Relaxed surfaces of Mn4Ir2RuGa (I-4m2)

Miller indices refer to the conventional cell with roughly a = 3.8 Å, c = 15.4 Å. A slab's termination, or an adsorbate's site, needn't be the most stable one. Unless it was free, the lattice is the bulk crystal's, which may come from another functional.

A (001) slab (2 Ga, 4 Ir, 8 Mn and 2 Ru atoms, net moment 1.1 μB), relaxed in r2SCAN with the first 8 atoms held:
16
Lattice="3.7495 0 0 0 3.7495 0 0 0 28.2018" pbc="T T F"
Mn 0 1.875 11.125
Mn 1.875 0 11.172
Ir 1.875 1.875 13.029
Mn 0 0 13.115
Ga 1.875 0 15.087
Ru 0 1.875 15.087
Ir 0 0 17.145
Mn 1.875 1.875 17.059
Ru 1.875 0 7.212
Ga 0 1.875 7.219
Mn 0 0 9.183
Ir 1.875 1.875 9.29
Mn 1.875 0 19.012
Mn 0 1.875 19.042
Ir 0 0 20.812
Mn 1.875 1.875 21.08

A (114) slab (10 Ga, 20 Ir, 40 Mn and 10 Ru atoms), relaxed in r2SCAN:
80
Lattice="5.3026 0 0 0 18.9909 0 0 0 23.3168" pbc="T T F"
Mn 1.317 5.21 7.099
Mn 3.968 14.705 7.099
Ga 4.034 0.449 7.2
Mn 2.587 2.731 7.206
Mn 3.965 5.217 7.198
Ga 1.383 9.944 7.2
Mn 5.238 12.226 7.206
Mn 1.314 14.712 7.198
Mn 0.021 7.605 7.285
Mn 2.673 17.101 7.285
Ru 1.36 0.378 7.439
Ir 5.258 2.822 7.355
Ir 2.664 7.51 7.383
Ru 4.011 9.873 7.439
Ir 2.606 12.317 7.355
Ir 0.013 17.005 7.383
Mn 1.308 3.715 9.391
Mn 3.954 3.662 9.428
Ir 0.002 5.969 9.35
Mn 2.652 6.039 9.45
Mn 1.303 13.157 9.428
Mn 3.959 13.21 9.391
Mn 0.001 15.534 9.45
Ir 2.653 15.464 9.35
Mn 5.297 1.306 9.481
Ir 2.67 1.387 9.536
Ru 1.273 8.448 9.517
Ga 3.955 8.431 9.546
Mn 2.646 10.802 9.481
Ir 0.019 10.882 9.536
Ga 1.304 17.926 9.546
Ru 3.925 17.944 9.517
Mn 1.346 2.209 11.623
Ir 2.654 4.516 11.583
Mn 0.011 4.573 11.6
Mn 3.997 11.704 11.623
Ir 0.003 14.011 11.583
Mn 2.662 14.068 11.6
Mn 3.997 2.233 11.693
Ga 1.377 6.969 11.658
Ru 4.066 6.969 11.658
Mn 0.011 9.364 11.717
Ir 2.654 9.421 11.734
Mn 1.346 11.728 11.693
Ru 1.415 16.464 11.658
Ga 4.029 16.464 11.658
Ir 0.003 18.917 11.734
Mn 2.662 18.86 11.717
Ir 0.019 3.055 13.781
Mn 2.646 3.135 13.836
Ru 1.273 5.489 13.8
Ga 3.955 5.507 13.771
Ir 2.67 12.55 13.781
Mn 5.297 12.631 13.836
Ga 1.304 15.002 13.771
Ru 3.925 14.984 13.8
Mn 3.959 0.727 13.926
Mn 1.303 0.78 13.889
Mn 2.652 7.898 13.867
Mn 1.308 10.222 13.926
Mn 3.954 10.275 13.889
Mn 0.001 17.394 13.867
Ir 0.002 7.968 13.967
Ir 2.653 17.464 13.967
Ru 4.011 4.064 15.878
Ir 2.664 6.428 15.934
Ru 1.36 13.559 15.878
Ir 0.013 15.923 15.934
Ir 2.606 1.62 15.961
Mn 0.021 6.332 16.031
Ir 5.258 11.116 15.961
Mn 2.673 15.827 16.031
Mn 5.238 1.711 16.111
Ga 1.383 3.993 16.117
Mn 3.965 8.72 16.119
Mn 2.587 11.206 16.111
Ga 4.034 13.488 16.117
Mn 1.314 18.216 16.119
Mn 1.317 8.727 16.217
Mn 3.968 18.223 16.217

A (116) slab (12 Ga, 24 Ir, 48 Mn and 12 Ru atoms, net moment 3 μB), relaxed in r2SCAN:
96
Lattice="5.3026 0 0 0 22.3884 0 0 0 25.6137" pbc="T T F"
Ga 3.976 20.671 7.301
Ru 1.307 20.622 7.455
Mn 2.574 0.522 7.674
Mn 2.679 11.541 7.665
Ir 5.249 0.576 7.848
Ir 0.044 11.963 7.766
Mn 1.279 2.92 8.044
Mn 1.393 14.156 8
Mn 3.923 2.934 8.129
Mn 4.034 14.145 8.067
Mn 0.051 16.428 8.604
Mn 5.293 5.212 8.7
Ir 2.731 16.334 8.675
Ir 2.631 5.128 8.788
Ga 1.425 18.657 9.01
Ru 4.081 18.698 8.997
Ga 1.327 7.493 9.093
Ru 3.971 7.403 9.291
Mn 5.236 9.797 9.275
Ir 2.606 9.745 9.576
Mn 5.3 21.026 9.626
Ir 2.677 21.094 9.667
Mn 1.328 12.143 9.926
Mn 3.974 12.123 9.919
Mn 1.309 0.986 10.018
Mn 3.95 0.963 10.03
Ir 5.286 3.196 10.383
Ir 0.05 14.409 10.359
Mn 2.699 14.469 10.415
Mn 2.622 3.256 10.513
Ru 1.298 16.815 10.934
Ga 3.988 16.818 10.959
Ru 1.215 5.569 11.077
Ga 3.903 5.568 11.084
Mn 2.686 19.136 11.359
Ir 0.017 19.186 11.442
Mn 2.581 7.877 11.499
Ir 5.255 7.99 11.513
Mn 1.265 10.202 11.788
Mn 3.923 10.238 11.817
Mn 1.355 21.455 11.901
Mn 4.006 21.492 11.937
Ir 2.625 12.52 12.175
Mn 5.285 12.529 12.239
Ir 2.673 1.332 12.319
Mn 0.031 1.396 12.34
Ga 1.387 14.907 12.735
Ru 4.071 3.724 12.842
Ru 4.071 14.897 12.772
Ga 1.387 3.714 12.879
Mn 0.031 17.224 13.274
Ir 2.673 17.288 13.295
Ir 2.625 6.101 13.439
Mn 5.285 6.092 13.375
Mn 4.006 19.517 13.676
Mn 1.355 19.554 13.713
Mn 1.265 8.419 13.826
Mn 3.923 8.383 13.797
Ir 5.255 10.631 14.101
Mn 2.581 10.743 14.114
Ir 0.017 21.823 14.172
Mn 2.686 21.873 14.255
Ru 1.215 13.052 14.537
Ga 3.903 13.053 14.53
Ru 1.298 1.805 14.68
Ga 3.988 1.803 14.655
Mn 2.622 15.364 15.1
Mn 2.699 4.151 15.199
Ir 5.286 15.425 15.23
Ir 0.05 4.212 15.255
Mn 1.309 17.634 15.595
Mn 3.95 17.658 15.583
Mn 1.328 6.477 15.688
Mn 3.974 6.498 15.694
Ir 2.677 19.915 15.947
Ir 2.606 8.876 16.037
Mn 5.3 19.983 15.988
Mn 5.236 8.824 16.339
Ru 3.971 11.218 16.323
Ga 1.327 11.128 16.521
Ru 4.081 22.311 16.617
Ga 1.425 22.353 16.604
Ir 2.631 13.493 16.826
Ir 2.731 2.287 16.939
Mn 5.293 13.409 16.914
Mn 0.051 2.193 17.009
Mn 4.034 4.475 17.547
Mn 3.923 15.687 17.484
Mn 1.393 4.465 17.614
Mn 1.279 15.701 17.57
Ir 0.044 6.658 17.847
Ir 5.249 18.044 17.766
Mn 2.679 7.08 17.948
Mn 2.574 18.099 17.94
Ru 1.307 20.387 18.159
Ga 3.976 20.338 18.312

A (112) slab (10 Ga, 20 Ir, 40 Mn and 10 Ru atoms), relaxed in r2SCAN:
80
Lattice="5.3026 0 0 0 16.6222 0 0 0 26.9992" pbc="T T F"
Mn 3.923 6.944 7.192
Mn 1.319 6.971 7.235
Mn 5.213 12.863 7.787
Mn 5.244 4.648 7.874
Ir 2.603 4.789 7.987
Ir 2.564 12.831 8.054
Ga 1.392 2.473 8.429
Ga 1.336 10.611 8.375
Ru 4.018 2.488 8.688
Ru 4.032 10.659 8.66
Ir 2.659 8.393 8.948
Mn 0.044 0.23 9.082
Mn 0.011 8.419 9.106
Ir 2.678 0.202 9.203
Mn 1.323 14.52 9.516
Mn 3.945 14.567 9.519
Mn 1.306 6.141 9.777
Mn 3.967 6.195 9.753
Ir 0.024 12.329 10.334
Mn 2.651 3.895 10.441
Mn 2.649 12.174 10.399
Ir 0.016 3.998 10.474
Ru 1.296 1.654 11.038
Ru 1.297 9.912 10.959
Ga 3.959 9.88 11.048
Ga 3.975 1.619 11.084
Ir 0.001 15.839 11.5
Ir 5.295 7.526 11.629
Mn 2.628 7.636 11.561
Mn 2.659 15.93 11.569
Mn 3.995 13.648 12.151
Mn 1.345 13.697 12.166
Mn 3.983 5.337 12.297
Mn 1.34 5.377 12.326
Mn 0.018 11.385 12.816
Ir 2.662 11.432 12.89
Mn 0.015 3.082 12.957
Ir 2.66 3.145 12.965
Ga 1.381 0.772 13.499
Ru 4.065 0.773 13.499
Ga 1.348 9.083 13.499
Ru 4.003 9.083 13.5
Ir 2.66 15.022 14.034
Mn 0.015 15.085 14.042
Ir 2.662 6.734 14.109
Mn 0.018 6.782 14.182
Mn 1.34 12.79 14.672
Mn 3.983 12.83 14.701
Mn 1.345 4.47 14.833
Mn 3.995 4.519 14.848
Mn 2.659 2.238 15.43
Mn 2.628 10.531 15.438
Ir 5.296 10.641 15.37
Ir 0.001 2.329 15.499
Ga 3.974 16.548 15.915
Ru 1.297 8.255 16.039
Ga 3.959 8.287 15.952
Ru 1.295 16.514 15.96
Ir 0.016 14.168 16.525
Mn 2.648 5.993 16.6
Mn 2.651 14.272 16.558
Ir 0.024 5.839 16.665
Mn 1.307 12.026 17.222
Mn 3.967 11.972 17.245
Mn 1.323 3.647 17.483
Mn 3.945 3.6 17.48
Ir 2.678 1.343 17.796
Mn 0.044 1.315 17.917
Mn 0.012 9.748 17.893
Ir 2.659 9.774 18.05
Ru 4.033 7.508 18.341
Ru 4.018 15.679 18.31
Ga 1.336 7.556 18.624
Ga 1.392 15.694 18.57
Ir 2.565 5.336 18.945
Ir 2.604 13.378 19.012
Mn 5.244 13.519 19.124
Mn 5.214 5.304 19.212
Mn 1.32 11.196 19.763
Mn 3.924 11.223 19.806
